Relaxed structures: RuAl(110) on TiN(110) (rock salt structure)

The metal film is strained to fit the substrate, and the learned potential PET-MAD placed it. DFT then relaxed the substrate's upper half and the film's two nearest planes, with the rest of the film rigid.

The substrate's slab alone (18 N and 18 Ti atoms), relaxed in r2SCAN+rVV10:
36
Lattice="2.9876 4.2251 0 -5.9753 4.2251 0 0 0 26.8998" pbc="T T F"
N -4.482 4.226 5.5
N -1.494 4.226 5.5
N 1.493 4.226 5.5
Ti -1.494 2.112 5.639
Ti 1.494 2.112 5.639
Ti -1.494 6.337 5.639
N -2.988 2.112 6.949
N 0 2.112 6.949
Ti -2.988 4.225 6.859
Ti -0.001 4.225 6.859
Ti 2.987 4.225 6.859
N -2.988 6.338 6.949
Ti -1.494 2.113 8.447
Ti 1.494 2.113 8.447
N -4.481 4.225 8.447
N -1.494 4.225 8.447
N 1.494 4.225 8.447
Ti -1.494 6.338 8.447
N -2.988 2.112 9.946
N 0 2.112 9.946
N -2.988 6.338 9.946
Ti 0 0 9.973
Ti -2.987 4.225 9.973
Ti 0 4.225 9.973
Ti -1.494 2.112 11.543
Ti 1.493 2.112 11.543
N -4.482 4.225 11.46
N -1.494 4.225 11.46
N 1.494 4.225 11.46
Ti -1.494 6.337 11.543
Ti -2.988 4.224 12.769
Ti 0 4.224 12.769
Ti 2.987 4.224 12.769
N -2.988 2.112 12.902
N 0 2.112 12.902
N -2.988 6.337 12.902

The strained film alone (12 Al and 12 Ru atoms), relaxed in r2SCAN+rVV10:
24
Lattice="2.9876 4.2251 0 -5.9753 4.2251 0 0 0 26.8998" pbc="T T F"
Al -0.477 2.727 15.107
Ru -2.967 3.431 15.091
Al -5.457 4.136 15.107
Ru 1.016 4.84 15.091
Al -1.473 5.544 15.107
Ru -3.963 6.248 15.091
Ru 0.021 1.319 17.188
Al -2.469 2.023 17.183
Al 1.514 3.431 17.183
Ru -0.975 4.135 17.188
Al -3.465 4.84 17.183
Ru -1.971 6.952 17.188
Al -0.478 2.727 19.265
Ru -2.967 3.431 19.266
Al -5.457 4.135 19.265
Ru 1.016 4.839 19.266
Al -1.473 5.544 19.265
Ru -3.963 6.248 19.266
Ru 0.02 1.318 21.371
Al -2.469 2.023 21.371
Al 1.514 3.431 21.371
Ru -0.976 4.135 21.371
Al -3.465 4.839 21.371
Ru -1.971 6.952 21.371
